Relaxed structures from a DFT study of these cases:
- P in place of one Ta atom 0.6 Å below the N-terminated ε-TaN(10-11) surface
- P in place of one Ta atom 0.9 Å below the N-terminated ε-TaN(10-11) surface
- P in place of one Ta atom 3.3 Å below the N-terminated ε-TaN(10-11) surface
- P in place of one Ta atom 3.7 Å below the N-terminated ε-TaN(10-11) surface

They can include metastable forms, forms that only their symmetry keeps from distorting, and reference structures, such as a clean host or a free molecule. Many lattices were held, and may come from another functional. Learned potentials proposed many of the starting structures, and made any amorphous part.

A slab (45 N, 1 P and 44 Ta atoms), relaxed in rev-vdW-DF2 with the first 33 atoms held:
90
Lattice="9.488 0 0 -3.4012 8.8574 0 0 0 25.2" pbc="T T F"
N 0.359 2.33 5.5
N 5.551 5.282 5.5
N 1.255 8.235 5.5
Ta 6.535 0.306 6.053
Ta 2.239 3.258 6.053
Ta -2.057 6.211 6.053
Ta 0.359 0.523 6.462
N 7.238 2.316 6.462
Ta 5.551 3.475 6.462
N 2.942 5.268 6.462
Ta 1.254 6.428 6.462
N -1.355 8.221 6.462
Ta 3.671 0.74 6.87
Ta -0.625 3.692 6.87
Ta 4.566 6.645 6.87
N 3.864 2.828 7.423
N -0.433 5.78 7.423
N 4.759 8.732 7.423
N 5.551 0.68 7.949
N 1.254 3.633 7.949
N 6.446 6.585 7.949
Ta 7.431 1.608 8.502
Ta 3.134 4.561 8.502
Ta -1.162 7.513 8.502
N 2.942 0.666 8.91
Ta 1.254 1.825 8.91
N -1.355 3.619 8.91
Ta 6.446 4.778 8.91
N 3.837 6.571 8.91
Ta 2.15 7.73 8.91
Ta 4.566 2.043 9.318
Ta 0.27 4.995 9.318
Ta 5.462 7.948 9.318
N -0.432 1.182 9.87
N 4.765 4.129 9.882
N 0.467 7.082 9.873
N 6.445 1.984 10.409
N 2.15 4.931 10.402
N -2.145 7.879 10.401
Ta -0.265 8.816 10.948
Ta 8.325 2.919 10.958
Ta 4.034 5.864 10.954
Ta 6.441 0.176 11.355
N 3.844 1.969 11.367
Ta 2.159 3.125 11.356
N -0.462 4.927 11.365
Ta -2.151 6.078 11.363
N 4.726 7.88 11.352
Ta 0.273 0.395 11.754
Ta 5.473 3.36 11.806
Ta 1.163 6.296 11.771
N 0.472 2.49 12.313
N 5.665 5.44 12.349
N 1.361 8.383 12.316
N 2.156 0.31 12.842
N 3.038 6.233 12.841
N 7.35 3.3 12.874
Ta 4.034 1.256 13.415
Ta -0.261 4.212 13.434
Ta 4.917 7.176 13.397
N 9.032 0.321 13.76
Ta 7.359 1.478 13.805
N 4.749 3.276 13.833
Ta 3.057 4.425 13.8
N 0.425 6.214 13.802
Ta -1.28 7.373 13.839
Ta 1.171 1.672 14.203
Ta 2.05 7.591 14.225
Ta 6.395 4.709 14.345
N 6.495 6.762 14.72
N 5.659 0.816 14.759
N 1.379 3.771 14.753
N 3.036 1.552 15.285
N -1.189 4.526 15.34
N 3.941 7.502 15.312
Ta 0.732 5.554 15.833
Ta 5.89 8.491 15.828
Ta 4.932 2.596 15.897
N 0.44 1.641 16.233
Ta 8.206 2.692 16.187
N 5.485 4.504 16.216
Ta 3.919 5.634 16.229
N 1.308 7.547 16.293
Ta -0.447 8.593 16.26
Ta 6.358 0.117 16.548
Ta 2.09 3.035 16.554
N 6.55 2.007 17.104
N 2.257 4.931 17.12
N -2.042 7.98 17.27
P 6.076 7.386 18.038

A slab (45 N, 1 P and 44 Ta atoms), relaxed in rev-vdW-DF2 with the first 33 atoms held:
90
Lattice="9.488 0 0 -3.4012 8.8574 0 0 0 25.2" pbc="T T F"
N 0.359 2.33 5.5
N 5.551 5.282 5.5
N 1.255 8.235 5.5
Ta 6.535 0.306 6.053
Ta 2.239 3.258 6.053
Ta -2.057 6.211 6.053
Ta 0.359 0.523 6.462
N 7.238 2.316 6.462
Ta 5.551 3.475 6.462
N 2.942 5.268 6.462
Ta 1.254 6.428 6.462
N -1.355 8.221 6.462
Ta 3.671 0.74 6.87
Ta -0.625 3.692 6.87
Ta 4.566 6.645 6.87
N 3.864 2.828 7.423
N -0.433 5.78 7.423
N 4.759 8.732 7.423
N 5.551 0.68 7.949
N 1.254 3.633 7.949
N 6.446 6.585 7.949
Ta 7.431 1.608 8.502
Ta 3.134 4.561 8.502
Ta -1.162 7.513 8.502
N 2.942 0.666 8.91
Ta 1.254 1.825 8.91
N -1.355 3.619 8.91
Ta 6.446 4.778 8.91
N 3.837 6.571 8.91
Ta 2.15 7.73 8.91
Ta 4.566 2.043 9.318
Ta 0.27 4.995 9.318
Ta 5.462 7.948 9.318
N -0.432 1.183 9.874
N 4.766 4.128 9.882
N 0.467 7.082 9.876
N 6.444 1.986 10.409
N 2.15 4.929 10.401
N -2.146 7.883 10.401
Ta 4.036 5.863 10.95
Ta -0.265 8.817 10.95
Ta 8.324 2.92 10.959
Ta 6.448 0.176 11.349
N 3.84 1.969 11.367
Ta 2.153 3.124 11.355
N -0.461 4.927 11.368
Ta -2.149 6.079 11.362
N 4.731 7.879 11.353
Ta 0.274 0.397 11.764
Ta 5.468 3.357 11.805
Ta 1.168 6.295 11.77
N 0.466 2.491 12.322
N 5.666 5.434 12.34
N 1.365 8.387 12.311
N 2.155 0.322 12.845
N 3.045 6.222 12.832
N 7.344 3.302 12.873
Ta 4.034 1.257 13.414
Ta -0.271 4.217 13.439
Ta 4.936 7.172 13.395
N 9.044 0.311 13.799
Ta 7.367 1.479 13.801
N 4.734 3.278 13.833
Ta 3.032 4.416 13.792
N 0.426 6.219 13.807
Ta -1.263 7.374 13.812
Ta 1.17 1.683 14.213
Ta 2.076 7.59 14.204
Ta 6.372 4.706 14.333
N 5.671 0.83 14.742
N 6.514 6.768 14.734
N 1.346 3.78 14.762
N 3.043 1.585 15.285
N -1.232 4.498 15.327
N 3.964 7.491 15.285
Ta 4.906 2.618 15.909
Ta 0.661 5.604 15.903
Ta 5.891 8.502 15.854
N 0.433 1.635 16.245
Ta 8.176 2.672 16.192
N 5.422 4.547 16.212
Ta 3.822 5.622 16.199
Ta -0.351 8.582 16.212
N 1.414 7.569 16.252
Ta 6.401 0.119 16.538
Ta 2.064 3.047 16.553
N 6.514 2.014 17.104
N 2.188 4.93 17.148
N -2.021 7.978 17.153
P -1.447 6.383 17.282

A slab (45 N, 1 P and 44 Ta atoms), relaxed in rev-vdW-DF2 with the first 33 atoms held:
90
Lattice="9.488 0 0 -3.4012 8.8574 0 0 0 25.2" pbc="T T F"
N 0.359 2.33 5.5
N 5.551 5.282 5.5
N 1.255 8.235 5.5
Ta 6.535 0.306 6.053
Ta 2.239 3.258 6.053
Ta -2.057 6.211 6.053
Ta 0.359 0.523 6.462
N 7.238 2.316 6.462
Ta 5.551 3.475 6.462
N 2.942 5.268 6.462
Ta 1.254 6.428 6.462
N -1.355 8.221 6.462
Ta 3.671 0.74 6.87
Ta -0.625 3.692 6.87
Ta 4.566 6.645 6.87
N 3.864 2.828 7.423
N -0.433 5.78 7.423
N 4.759 8.732 7.423
N 5.551 0.68 7.949
N 1.254 3.633 7.949
N 6.446 6.585 7.949
Ta 7.431 1.608 8.502
Ta 3.134 4.561 8.502
Ta -1.162 7.513 8.502
N 2.942 0.666 8.91
Ta 1.254 1.825 8.91
N -1.355 3.619 8.91
Ta 6.446 4.778 8.91
N 3.837 6.571 8.91
Ta 2.15 7.73 8.91
Ta 4.566 2.043 9.318
Ta 0.27 4.995 9.318
Ta 5.462 7.948 9.318
N -0.427 1.177 9.879
N 4.763 4.133 9.876
N 0.465 7.084 9.879
N 6.448 1.98 10.402
N 2.148 4.933 10.405
N -2.146 7.889 10.409
Ta 4.029 5.868 10.949
Ta 8.334 2.914 10.95
Ta -0.268 8.825 10.952
Ta 6.444 0.175 11.355
N 3.838 1.976 11.366
Ta 2.153 3.13 11.364
N -0.455 4.922 11.379
Ta -2.13 6.093 11.374
N 4.729 7.876 11.368
Ta 0.275 0.395 11.779
Ta 5.474 3.353 11.765
Ta 1.159 6.297 11.775
N 0.475 2.481 12.334
N 5.665 5.446 12.318
N 1.355 8.387 12.307
N 7.361 3.282 12.842
N 3.044 6.232 12.847
N 2.159 0.333 12.874
Ta 4.024 1.276 13.419
Ta -0.255 4.205 13.434
Ta 4.913 7.16 13.411
N 9.024 0.303 13.797
Ta 7.343 1.47 13.808
N 4.76 3.289 13.784
Ta 3.057 4.428 13.805
N 0.436 6.21 13.824
Ta -1.228 7.408 13.848
Ta 6.392 4.648 14.204
Ta 2.035 7.594 14.208
Ta 1.165 1.681 14.252
N 5.625 0.823 14.742
N 6.54 6.736 14.74
N 1.372 3.772 14.766
N 3.062 1.695 15.27
N 3.868 7.509 15.28
N -1.223 4.536 15.358
Ta 4.929 2.656 15.82
Ta 0.725 5.519 15.882
Ta 5.666 8.569 15.908
Ta 8.154 2.677 16.226
N 5.649 4.565 16.241
N 0.401 1.601 16.311
Ta 3.954 5.681 16.308
N 1.306 7.559 16.316
Ta 6.338 0.163 16.535
Ta 2.117 3.03 16.531
P -0.423 7.771 16.475
Ta 7.102 6.056 16.566
N 6.468 2.02 17.143
N 2.29 4.959 17.129
N 5.577 7.057 17.301

A slab (45 N, 1 P and 44 Ta atoms), relaxed in rev-vdW-DF2 with the first 33 atoms held:
90
Lattice="9.488 0 0 -3.4012 8.8574 0 0 0 25.2" pbc="T T F"
N 0.359 2.33 5.5
N 5.551 5.282 5.5
N 1.255 8.235 5.5
Ta 6.535 0.306 6.053
Ta 2.239 3.258 6.053
Ta -2.057 6.211 6.053
Ta 0.359 0.523 6.462
N 7.238 2.316 6.462
Ta 5.551 3.475 6.462
N 2.942 5.268 6.462
Ta 1.254 6.428 6.462
N -1.355 8.221 6.462
Ta 3.671 0.74 6.87
Ta -0.625 3.692 6.87
Ta 4.566 6.645 6.87
N 3.864 2.828 7.423
N -0.433 5.78 7.423
N 4.759 8.732 7.423
N 5.551 0.68 7.949
N 1.254 3.633 7.949
N 6.446 6.585 7.949
Ta 7.431 1.608 8.502
Ta 3.134 4.561 8.502
Ta -1.162 7.513 8.502
N 2.942 0.666 8.91
Ta 1.254 1.825 8.91
N -1.355 3.619 8.91
Ta 6.446 4.778 8.91
N 3.837 6.571 8.91
Ta 2.15 7.73 8.91
Ta 4.566 2.043 9.318
Ta 0.27 4.995 9.318
Ta 5.462 7.948 9.318
N -0.429 1.179 9.875
N 4.762 4.133 9.875
N 0.468 7.084 9.881
N 6.443 1.983 10.404
N 2.15 4.932 10.409
N -2.141 7.886 10.406
Ta 8.327 2.918 10.95
Ta 4.031 5.869 10.951
Ta -0.262 8.824 10.955
Ta 6.443 0.173 11.35
N 3.837 1.973 11.37
Ta 2.151 3.124 11.357
N -0.45 4.92 11.372
Ta -2.128 6.093 11.386
N 4.732 7.881 11.362
Ta 0.281 0.399 11.768
Ta 5.461 3.355 11.772
Ta 1.169 6.296 11.785
N 0.474 2.484 12.319
N 5.658 5.444 12.32
N 1.361 8.389 12.312
N 7.342 3.288 12.843
N 2.165 0.315 12.88
N 3.056 6.227 12.851
Ta 4.039 1.256 13.423
Ta -0.261 4.208 13.426
Ta 4.951 7.182 13.406
N 9.036 0.328 13.769
Ta 7.348 1.477 13.792
N 4.735 3.278 13.812
Ta 3.034 4.423 13.838
N 0.448 6.218 13.839
Ta -1.24 7.366 13.809
Ta 1.149 1.682 14.238
Ta 6.355 4.669 14.218
Ta 2.077 7.58 14.222
N 5.649 0.831 14.739
N 1.323 3.765 14.787
N 6.555 6.761 14.78
N -1.274 4.531 15.272
N 3.976 7.541 15.274
N 3.085 1.567 15.366
Ta 4.982 2.682 15.882
Ta 0.627 5.603 15.928
Ta 5.809 8.57 15.95
Ta 8.176 2.695 16.198
Ta 3.746 5.685 16.226
N 0.42 1.622 16.277
N 5.57 4.704 16.296
N 1.615 7.36 16.329
Ta 6.288 0.11 16.525
Ta 2.047 3.041 16.595
Ta -2.304 6.043 16.591
P 3.478 1.005 17.044
N 6.547 2.048 17.108
N 2.195 4.905 17.201
N 6.395 7.543 17.473

A slab (45 N, 1 P and 44 Ta atoms), relaxed in rev-vdW-DF2 with the first 33 atoms held:
90
Lattice="9.488 0 0 -3.4012 8.8574 0 0 0 25.2" pbc="T T F"
N 0.359 2.33 5.5
N 5.551 5.282 5.5
N 1.255 8.235 5.5
Ta 6.535 0.306 6.053
Ta 2.239 3.258 6.053
Ta -2.057 6.211 6.053
Ta 0.359 0.523 6.462
N 7.238 2.316 6.462
Ta 5.551 3.475 6.462
N 2.942 5.268 6.462
Ta 1.254 6.428 6.462
N -1.355 8.221 6.462
Ta 3.671 0.74 6.87
Ta -0.625 3.692 6.87
Ta 4.566 6.645 6.87
N 3.864 2.828 7.423
N -0.433 5.78 7.423
N 4.759 8.732 7.423
N 5.551 0.68 7.949
N 1.254 3.633 7.949
N 6.446 6.585 7.949
Ta 7.431 1.608 8.502
Ta 3.134 4.561 8.502
Ta -1.162 7.513 8.502
N 2.942 0.666 8.91
Ta 1.254 1.825 8.91
N -1.355 3.619 8.91
Ta 6.446 4.778 8.91
N 3.837 6.571 8.91
Ta 2.15 7.73 8.91
Ta 4.566 2.043 9.318
Ta 0.27 4.995 9.318
Ta 5.462 7.948 9.318
N -0.425 1.177 9.877
N 4.755 4.13 9.88
N 0.467 7.084 9.866
N 6.449 1.984 10.406
N 2.146 4.937 10.406
N -2.144 7.871 10.415
Ta 8.343 2.915 10.948
Ta 4.023 5.871 10.955
Ta -0.258 8.804 10.956
Ta -2.165 6.053 11.295
Ta 6.455 0.181 11.359
N 3.835 1.961 11.379
Ta 2.16 3.127 11.361
N -0.468 4.942 11.364
N 4.733 7.88 11.359
Ta 0.279 0.384 11.778
Ta 5.464 3.356 11.777
Ta 1.151 6.328 11.767
N 0.484 2.481 12.321
N 5.673 5.456 12.306
N 1.372 8.408 12.329
N 7.359 3.295 12.835
N 3.038 6.267 12.851
N 2.175 0.079 12.986
Ta 4.057 1.279 13.425
Ta -0.263 4.243 13.406
Ta 4.958 7.194 13.402
N 9.064 0.336 13.813
Ta 7.381 1.494 13.801
N 4.752 3.293 13.812
Ta 3.064 4.459 13.799
N 0.171 6.43 13.796
Ta 1.177 1.728 14.224
Ta 6.397 4.674 14.196
P -1.042 7.646 14.229
Ta 2.08 7.631 14.232
N -2.602 6.841 14.563
N 1.365 3.845 14.742
N 5.681 0.86 14.752
N 3.055 1.638 15.282
N -1.231 4.592 15.289
N 4.001 7.54 15.287
Ta 4.97 2.683 15.88
Ta 0.662 5.63 15.891
Ta 5.907 8.593 15.889
Ta 8.204 2.746 16.208
Ta 3.917 5.706 16.216
N 0.469 1.72 16.29
N 5.67 4.697 16.255
N 1.384 7.599 16.306
Ta -0.341 8.667 16.289
Ta 6.426 0.166 16.543
Ta 2.108 3.137 16.539
Ta -2.199 6.088 16.538
N 6.558 2.075 17.103
N 2.254 5.033 17.108
N -2.036 7.969 17.133

A slab (45 N, 1 P and 44 Ta atoms), relaxed in rev-vdW-DF2 with the first 33 atoms held:
90
Lattice="9.488 0 0 -3.4012 8.8574 0 0 0 25.2" pbc="T T F"
N 0.359 2.33 5.5
N 5.551 5.282 5.5
N 1.255 8.235 5.5
Ta 6.535 0.306 6.053
Ta 2.239 3.258 6.053
Ta -2.057 6.211 6.053
Ta 0.359 0.523 6.462
N 7.238 2.316 6.462
Ta 5.551 3.475 6.462
N 2.942 5.268 6.462
Ta 1.254 6.428 6.462
N -1.355 8.221 6.462
Ta 3.671 0.74 6.87
Ta -0.625 3.692 6.87
Ta 4.566 6.645 6.87
N 3.864 2.828 7.423
N -0.433 5.78 7.423
N 4.759 8.732 7.423
N 5.551 0.68 7.949
N 1.254 3.633 7.949
N 6.446 6.585 7.949
Ta 7.431 1.608 8.502
Ta 3.134 4.561 8.502
Ta -1.162 7.513 8.502
N 2.942 0.666 8.91
Ta 1.254 1.825 8.91
N -1.355 3.619 8.91
Ta 6.446 4.778 8.91
N 3.837 6.571 8.91
Ta 2.15 7.73 8.91
Ta 4.566 2.043 9.318
Ta 0.27 4.995 9.318
Ta 5.462 7.948 9.318
N -0.431 1.18 9.878
N 4.765 4.132 9.878
N 0.469 7.08 9.874
N 6.44 1.981 10.415
N 2.151 4.918 10.395
N -2.145 7.888 10.409
Ta 8.319 2.915 10.953
Ta 4.033 5.859 10.953
Ta -0.241 8.833 10.968
N 3.834 1.973 11.291
Ta 6.438 0.171 11.362
Ta 2.166 3.112 11.352
N -0.468 4.919 11.364
Ta -2.15 6.081 11.363
N 4.73 7.877 11.363
Ta 0.267 0.397 11.782
Ta 5.415 3.314 11.812
Ta 1.179 6.28 11.768
N 0.467 2.488 12.323
N 5.652 5.438 12.322
N 1.38 8.307 12.251
N 7.334 3.287 12.844
N 2.146 0.324 12.877
N 3.052 6.241 12.859
Ta -0.264 4.223 13.415
Ta 4.916 7.178 13.419
N 9.015 0.316 13.822
P 3.682 0.971 13.763
Ta 7.349 1.486 13.819
N 4.776 3.311 13.849
Ta 3.082 4.426 13.807
N 0.441 6.227 13.826
Ta -1.262 7.36 13.821
Ta 6.358 4.662 14.221
Ta 2.044 7.656 14.205
Ta 1.091 1.705 14.251
N 5.724 0.843 14.839
N 1.371 3.791 14.754
N 6.536 6.745 14.771
N 3.029 1.571 15.324
N -1.25 4.56 15.31
N 3.919 7.508 15.303
Ta 4.971 2.664 15.872
Ta 0.654 5.605 15.895
Ta 5.826 8.538 15.905
Ta 8.183 2.711 16.244
Ta 3.884 5.663 16.23
N 0.427 1.679 16.314
N 5.632 4.636 16.297
N 1.313 7.597 16.275
Ta -0.458 8.573 16.275
Ta 2.08 3.094 16.548
Ta 6.382 0.131 16.596
Ta -2.232 6.026 16.566
N 6.534 2.035 17.134
N 2.234 4.989 17.12
N -2.101 7.919 17.16

A slab (45 N, 1 P and 44 Ta atoms), relaxed in rev-vdW-DF2 with the first 33 atoms held:
90
Lattice="9.488 0 0 -3.4012 8.8574 0 0 0 25.2" pbc="T T F"
N 0.359 2.33 5.5
N 5.551 5.282 5.5
N 1.255 8.235 5.5
Ta 6.535 0.306 6.053
Ta 2.239 3.258 6.053
Ta -2.057 6.211 6.053
Ta 0.359 0.523 6.462
N 7.238 2.316 6.462
Ta 5.551 3.475 6.462
N 2.942 5.268 6.462
Ta 1.254 6.428 6.462
N -1.355 8.221 6.462
Ta 3.671 0.74 6.87
Ta -0.625 3.692 6.87
Ta 4.566 6.645 6.87
N 3.864 2.828 7.423
N -0.433 5.78 7.423
N 4.759 8.732 7.423
N 5.551 0.68 7.949
N 1.254 3.633 7.949
N 6.446 6.585 7.949
Ta 7.431 1.608 8.502
Ta 3.134 4.561 8.502
Ta -1.162 7.513 8.502
N 2.942 0.666 8.91
Ta 1.254 1.825 8.91
N -1.355 3.619 8.91
Ta 6.446 4.778 8.91
N 3.837 6.571 8.91
Ta 2.15 7.73 8.91
Ta 4.566 2.043 9.318
Ta 0.27 4.995 9.318
Ta 5.462 7.948 9.318
N -0.435 1.182 9.872
N 4.767 4.131 9.878
N 0.469 7.082 9.877
N 6.439 1.983 10.413
N 2.152 4.913 10.396
N -2.149 7.885 10.405
Ta 8.32 2.916 10.951
Ta 4.035 5.855 10.951
Ta -0.249 8.839 10.993
N 3.84 1.975 11.292
Ta 6.436 0.171 11.362
Ta 2.171 3.106 11.356
N -0.466 4.918 11.364
Ta -2.148 6.078 11.357
N 4.722 7.872 11.359
Ta 0.253 0.392 11.774
Ta 5.417 3.314 11.814
Ta 1.181 6.279 11.766
N 0.468 2.485 12.321
N 5.657 5.439 12.322
N 1.39 8.305 12.26
N 2.084 0.312 12.818
N 7.339 3.289 12.843
N 3.058 6.238 12.853
Ta -0.258 4.217 13.414
Ta 4.922 7.178 13.415
N 9.022 0.319 13.819
Ta 7.359 1.49 13.807
Ta 3.081 4.435 13.81
N 0.443 6.225 13.817
Ta -1.243 7.398 13.801
P 3.991 1.043 13.925
N 4.773 3.325 13.863
Ta 1.155 1.679 14.217
Ta 6.366 4.671 14.221
Ta 2.058 7.619 14.208
N 1.381 3.776 14.746
N 5.664 0.871 14.788
N 6.558 6.758 14.757
N 3.085 1.582 15.347
N -1.242 4.559 15.308
N 3.931 7.52 15.3
Ta 4.986 2.717 15.917
Ta 0.656 5.604 15.891
Ta 5.837 8.552 15.894
Ta 8.209 2.707 16.226
Ta 3.871 5.677 16.238
N 0.459 1.675 16.286
N 5.639 4.673 16.308
N 1.342 7.597 16.286
Ta -0.434 8.567 16.283
Ta 2.094 3.099 16.548
Ta 6.391 0.151 16.58
Ta -2.216 6.043 16.559
N 6.554 2.053 17.131
N 2.224 4.992 17.124
N -2.097 7.93 17.15

A slab (45 N, 1 P and 44 Ta atoms), relaxed in rev-vdW-DF2 with the first 33 atoms held:
90
Lattice="9.488 0 0 -3.4012 8.8574 0 0 0 25.2" pbc="T T F"
N 0.359 2.33 5.5
N 5.551 5.282 5.5
N 1.255 8.235 5.5
Ta 6.535 0.306 6.053
Ta 2.239 3.258 6.053
Ta -2.057 6.211 6.053
Ta 0.359 0.523 6.462
N 7.238 2.316 6.462
Ta 5.551 3.475 6.462
N 2.942 5.268 6.462
Ta 1.254 6.428 6.462
N -1.355 8.221 6.462
Ta 3.671 0.74 6.87
Ta -0.625 3.692 6.87
Ta 4.566 6.645 6.87
N 3.864 2.828 7.423
N -0.433 5.78 7.423
N 4.759 8.732 7.423
N 5.551 0.68 7.949
N 1.254 3.633 7.949
N 6.446 6.585 7.949
Ta 7.431 1.608 8.502
Ta 3.134 4.561 8.502
Ta -1.162 7.513 8.502
N 2.942 0.666 8.91
Ta 1.254 1.825 8.91
N -1.355 3.619 8.91
Ta 6.446 4.778 8.91
N 3.837 6.571 8.91
Ta 2.15 7.73 8.91
Ta 4.566 2.043 9.318
Ta 0.27 4.995 9.318
Ta 5.462 7.948 9.318
N -0.436 1.18 9.875
N 4.765 4.13 9.88
N 0.471 7.081 9.873
N 6.44 1.981 10.414
N 2.155 4.916 10.399
N -2.143 7.89 10.411
Ta 8.317 2.922 10.947
Ta 4.029 5.853 10.955
Ta -0.23 8.838 10.965
N 3.841 1.966 11.307
Ta 6.429 0.173 11.366
Ta 2.172 3.109 11.352
N -0.462 4.93 11.357
Ta -2.152 6.079 11.364
N 4.721 7.873 11.36
Ta 0.249 0.394 11.766
Ta 5.419 3.304 11.819
Ta 1.188 6.286 11.769
N 0.458 2.497 12.302
N 5.647 5.429 12.321
N 1.376 8.319 12.269
N 2.121 0.292 12.834
N 7.345 3.298 12.834
N 3.049 6.22 12.88
Ta -0.256 4.246 13.406
Ta 4.909 7.164 13.412
N 8.991 0.307 13.806
Ta 7.339 1.496 13.818
Ta 3.092 4.383 13.838
N 0.443 6.255 13.827
Ta -1.288 7.347 13.798
P 3.364 0.97 13.926
N 4.822 3.28 13.865
Ta 1.027 1.723 14.227
Ta 6.379 4.662 14.218
Ta 2.044 7.685 14.196
N 1.34 3.812 14.765
N 6.533 6.744 14.778
N 5.771 0.831 14.892
N -1.229 4.585 15.306
N 3.923 7.49 15.28
Ta 5.056 2.606 15.856
Ta 0.678 5.627 15.88
Ta 5.843 8.536 15.887
Ta 8.203 2.724 16.233
Ta 3.915 5.669 16.22
N 0.444 1.678 16.289
N 5.658 4.595 16.307
N 1.289 7.646 16.273
Ta -0.446 8.712 16.266
Ta 6.479 0.087 16.62
Ta 2.083 3.02 16.572
Ta -2.2 6.05 16.565
N 3.533 1.713 16.988
N 2.283 4.962 17.095
N -2.058 7.937 17.143
N 6.612 1.982 17.168
